Relaxed crystal structures

ScMo (Pm-3m), relaxed in PBEsol:
{"group": "Pm-3m", "cell": {"a": 3.27}, "sites": [["Sc", "1a", 0, 0, 0], ["Mo", "1b", 0.5, 0.5, 0.5]]}
